Relaxed surfaces of La3TaO7 (Cmcm)

Miller indices refer to the conventional cell with roughly a = 7.8 Å, b = 11.0 Å, c = 7.8 Å. A slab's termination, or an adsorbate's site, needn't be the most stable one. Unless it was free, the lattice is the bulk crystal's, which may come from another functional.

A (011) slab (24 La, 56 O and 8 Ta atoms), relaxed in r2SCAN+rVV10:
88
Lattice="7.6966 0 0 0 13.5243 0 0 0 27.762" pbc="T T F"
O 0 2.701 7.962
O 1.528 5.386 8.288
O 6.168 5.386 8.288
O 3.848 2.306 8.507
O 0 8.972 8.487
O 2.399 12.396 8.539
O 5.298 12.396 8.539
Ta 0 4.338 8.936
La 1.843 1.285 8.98
La 5.853 1.285 8.98
La 0 11.245 9.051
La 3.848 4.499 9.163
La 1.733 7.653 9.253
La 5.964 7.653 9.253
Ta 3.848 11.388 9.315
O 2.464 9.979 9.654
O 5.233 9.979 9.654
O 0 0.067 9.809
O 3.848 6.865 9.853
O 1.433 3.45 10.108
O 6.263 3.45 10.108
O 0 6.067 10.388
O 3.848 11.896 11.116
O 2.399 0.925 11.334
O 5.297 0.925 11.334
O 0 11.209 11.382
O 3.848 4.472 11.517
O 1.465 7.947 11.661
O 6.231 7.947 11.661
Ta 0 6.663 12.212
La 2.029 10.249 12.176
La 5.668 10.249 12.176
La 0 13.518 12.231
La 3.848 6.786 12.291
Ta 3.848 0.073 12.388
La 2.028 3.231 12.355
La 5.669 3.231 12.355
O 1.455 5.537 12.892
O 6.241 5.537 12.892
O 3.848 9.108 13.039
O 0 2.251 13.065
O 2.396 12.547 13.248
O 5.301 12.547 13.248
O 3.848 1.59 13.577
O 0 7.427 14.185
O 1.453 9.994 14.514
O 6.244 9.994 14.514
O 3.848 6.765 14.697
O 0 13.432 14.723
O 2.393 3.479 14.87
O 5.304 3.479 14.87
La 1.821 5.785 15.407
La 5.876 5.785 15.407
Ta 0 8.943 15.374
La 0 2.23 15.471
La 3.848 9.022 15.531
Ta 3.848 2.353 15.55
La 1.82 12.291 15.586
La 5.877 12.291 15.586
O 2.383 1.069 16.101
O 5.314 1.069 16.101
O 0 4.544 16.245
O 1.449 8.092 16.427
O 6.247 8.092 16.427
O 3.848 11.332 16.38
O 0 10.644 16.646
O 3.848 2.949 17.374
O 2.415 5.567 17.653
O 5.282 5.567 17.653
O 0 2.152 17.909
O 3.848 8.949 17.953
O 1.385 12.562 18.108
O 6.312 12.562 18.108
Ta 0 11.153 18.447
La 2.115 1.363 18.508
La 5.581 1.363 18.508
La 0 4.517 18.599
La 3.848 11.296 18.711
Ta 3.848 4.678 18.826
La 2.005 7.732 18.782
La 5.692 7.732 18.782
O 1.45 10.144 19.223
O 6.247 10.144 19.223
O 3.848 0.044 19.275
O 0 6.71 19.255
O 2.32 3.63 19.474
O 5.377 3.63 19.474
O 3.848 6.315 19.8

A (110) slab (12 La, 28 O and 4 Ta atoms), relaxed in r2SCAN+rVV10 with the first 18 atoms held:
44
Lattice="6.73 0 0 0 7.8084 0 0 0 28.2683" pbc="T T F"
O 4.976 1.952 11.864
Ta 4.53 0 12.175
La 0.947 1.952 12.179
Ta 4.53 3.904 12.175
La 1.382 5.856 12.171
O 4.083 5.856 12.487
O 6.459 4.113 12.604
O 6.459 7.6 12.604
O 4.264 0.208 14.134
O 4.264 3.696 14.134
O 1.166 1.952 14.519
O 1.203 5.856 14.494
La 3.444 5.856 15.13
La 0 0 15.332
La 0 3.904 15.332
La 3.286 1.952 15.535
O 5.564 5.856 16.145
O 5.527 1.952 16.171
O 0.018 0.049 8.102
O 3.431 5.896 8.194
O 3.47 1.936 8.336
La 5.657 5.964 8.752
La 2.212 0.007 8.963
La 5.561 1.741 9.191
La 2.566 3.919 9.226
O 1.002 2.169 9.845
O 1.052 5.728 9.86
O 4.816 4.1 10.199
O 4.83 7.54 10.244
O 2.608 0.224 11.709
O 2.617 3.689 11.758
O 2.344 7.574 16.405
O 2.411 4.044 16.458
O 0.092 3.911 17.7
O 2.751 1.867 18.032
Ta 2.302 7.748 18.242
O 0.359 0.258 18.361
Ta 2.174 3.877 18.461
La 5.835 5.845 18.516
La 5.599 2.151 18.558
O 1.798 5.861 18.69
O 4.099 7.519 18.848
O 4.073 4.123 18.912
O 1.166 3.141 19.8

A (001) slab (24 La, 56 O and 8 Ta atoms), relaxed in r2SCAN+rVV10 with the first 44 atoms held:
88
Lattice="6.73 0 0 -2.0719 12.6283 0 0 0 29.5132" pbc="T T F"
O -0.271 2.728 11.724
O 4.795 5.116 11.724
O 2.058 9.042 11.724
O 0.394 11.43 11.724
La 0 0 11.933
Ta 4.53 3.157 11.933
La 2.329 6.314 11.933
Ta 0.129 9.471 11.933
O 4.264 1.198 12.141
O 2.6 3.586 12.141
O -0.137 7.512 12.141
O 4.929 9.9 12.141
O 1.166 0.813 13.885
La 0.947 3.153 13.885
O 4.976 3.469 13.885
O 1.126 5.476 13.885
La 5.615 6.111 13.885
O 3.495 7.127 13.885
La 3.276 9.467 13.885
O 0.575 9.783 13.885
O 3.455 11.79 13.885
La 1.214 12.426 13.885
O 4.264 1.198 15.628
O 2.6 3.586 15.628
O -0.137 7.512 15.628
O 4.929 9.9 15.628
La 0 0 15.837
Ta 4.53 3.157 15.837
La 2.329 6.314 15.837
Ta 0.129 9.471 15.837
O -0.271 2.728 16.045
O 4.795 5.116 16.045
O 2.058 9.042 16.045
O 0.394 11.43 16.045
La 3.444 0.203 17.789
O 1.203 0.839 17.789
O 4.083 2.846 17.789
La 1.382 3.161 17.789
O 1.163 5.501 17.789
La -0.957 6.517 17.789
O 3.532 7.153 17.789
O -0.318 9.16 17.789
La 3.711 9.475 17.789
O 3.492 11.816 17.789
O -0.693 10.498 7.486
O 2.661 3.572 7.746
O 2.359 8.717 7.828
O 4.396 1.166 7.862
La 6.649 0.375 8.018
O 0.135 7.438 7.991
La 2.437 6.376 8.077
O -0.319 2.735 8.227
Ta 4.44 3.145 8.233
O 4.775 5.039 8.303
Ta 0.485 9.328 8.29
O 1.515 10.571 9.326
O 1.307 0.876 9.762
La 3.583 9.55 9.845
La 1.348 3.204 9.868
O 1.267 5.535 9.933
La -0.937 6.507 9.91
O 3.532 7.2 9.939
O 3.732 11.988 9.88
La 3.5 0.118 9.959
O 3.981 2.81 10.022
O -0.491 9.041 9.992
O -0.277 2.686 19.514
O 4.753 5.125 19.514
O 2.052 8.999 19.514
O 0.352 11.439 19.513
Ta 4.517 3.149 19.82
La 2.299 6.294 19.783
Ta 0.116 9.463 19.819
La 4.628 12.607 19.784
O 4.235 1.189 19.991
O 2.581 3.561 19.991
O -0.166 7.503 19.991
O 4.91 9.877 19.991
La 0.835 3.11 21.548
La 5.536 6.022 21.548
La 3.164 9.424 21.548
La 1.135 12.336 21.548
O 1.27 0.885 21.571
O 5.106 3.559 21.634
O 0.972 5.368 21.607
O 3.599 7.199 21.571
O 0.706 9.874 21.634
O 3.301 11.683 21.607

A (011) slab (36 La, 84 O and 12 Ta atoms), relaxed in r2SCAN+rVV10 with the first 44 atoms held:
132
Lattice="7.6966 0 0 0 13.5243 0 0 0 34.1375" pbc="T T F"
O 0 7.444 14.195
O 1.455 9.988 14.532
O 6.241 9.988 14.532
O 3.848 6.729 14.702
O 0 13.454 14.728
O 2.393 3.467 14.873
O 5.304 3.467 14.873
La 1.803 5.783 15.371
La 5.894 5.783 15.371
La 0 2.254 15.475
Ta 3.848 2.254 15.475
Ta 0 9.016 15.475
La 3.848 9.016 15.475
La 1.803 12.25 15.579
La 5.894 12.25 15.579
O 2.393 1.041 16.077
O 5.304 1.041 16.077
O 0 4.579 16.222
O 3.848 11.304 16.248
O 1.455 8.044 16.418
O 6.241 8.044 16.418
O 0 10.588 16.754
O 3.848 2.936 17.383
O 2.393 5.48 17.72
O 5.304 5.48 17.72
O 0 2.221 17.889
O 3.848 8.946 17.915
O 1.455 12.483 18.06
O 6.241 12.483 18.06
La 2.045 1.275 18.558
La 5.651 1.275 18.558
La 0 4.508 18.663
Ta 3.848 4.508 18.663
Ta 0 11.27 18.663
La 3.848 11.27 18.663
La 2.045 7.742 18.767
La 5.651 7.742 18.767
O 1.455 10.058 19.265
O 6.241 10.058 19.265
O 3.848 0.071 19.41
O 0 6.796 19.436
O 2.393 3.536 19.605
O 5.304 3.536 19.605
O 3.848 6.08 19.942
O 0 2.713 7.973
O 1.527 5.392 8.295
O 6.169 5.392 8.295
O 3.848 2.307 8.5
O 0 8.973 8.492
O 2.4 12.391 8.535
O 5.297 12.391 8.535
La 1.841 1.29 8.978
La 5.856 1.29 8.978
Ta 0 4.35 8.954
La 0 11.245 9.049
La 3.848 4.499 9.161
La 1.726 7.646 9.264
La 5.97 7.646 9.264
Ta 3.848 11.38 9.306
O 2.464 9.976 9.656
O 5.233 9.976 9.656
O 0 0.067 9.806
O 3.848 6.861 9.856
O 1.439 3.451 10.112
O 6.258 3.451 10.112
O 0 6.076 10.413
O 3.848 11.89 11.11
O 2.405 0.924 11.326
O 5.292 0.924 11.326
O 0 11.207 11.384
O 3.848 4.471 11.515
O 1.472 7.951 11.671
O 6.225 7.951 11.671
La 2.022 10.243 12.175
La 5.675 10.243 12.175
La 0 13.521 12.239
Ta 0 6.695 12.261
La 3.848 6.773 12.284
Ta 3.848 0.042 12.359
La 2.026 3.232 12.355
La 5.671 3.232 12.355
O 1.459 5.536 12.901
O 6.238 5.536 12.901
O 3.848 9.098 13.027
O 0 2.257 13.055
O 2.389 12.543 13.23
O 5.308 12.543 13.23
O 3.848 1.579 13.563
O 0 11.945 20.575
O 1.46 0.982 20.908
O 6.237 0.982 20.908
O 0 4.426 21.111
O 3.848 11.268 21.082
O 2.389 7.988 21.236
O 5.307 7.988 21.236
La 1.822 10.292 21.782
La 5.874 10.292 21.782
Ta 0 13.483 21.778
La 3.848 0.003 21.899
La 0 6.751 21.853
Ta 3.848 6.83 21.876
La 1.826 3.282 21.962
La 5.87 3.282 21.962
O 2.377 5.574 22.467
O 5.32 5.574 22.467
O 0 9.054 22.622
O 3.848 2.317 22.754
O 1.443 12.601 22.811
O 6.253 12.601 22.811
O 0 1.635 23.027
O 3.848 7.449 23.724
O 2.409 10.074 24.025
O 5.287 10.074 24.025
O 0 6.663 24.281
O 3.848 13.457 24.331
O 1.385 3.549 24.482
O 6.312 3.549 24.482
Ta 0 2.144 24.831
La 2.122 5.879 24.873
La 5.575 5.879 24.873
La 0 9.026 24.976
La 3.848 2.28 25.088
Ta 3.848 9.175 25.183
La 2.007 12.235 25.16
La 5.689 12.235 25.16
O 1.449 1.134 25.603
O 6.248 1.134 25.603
O 3.848 4.551 25.645
O 0 11.218 25.637
O 2.321 8.133 25.842
O 5.376 8.133 25.842
O 3.848 10.812 26.164
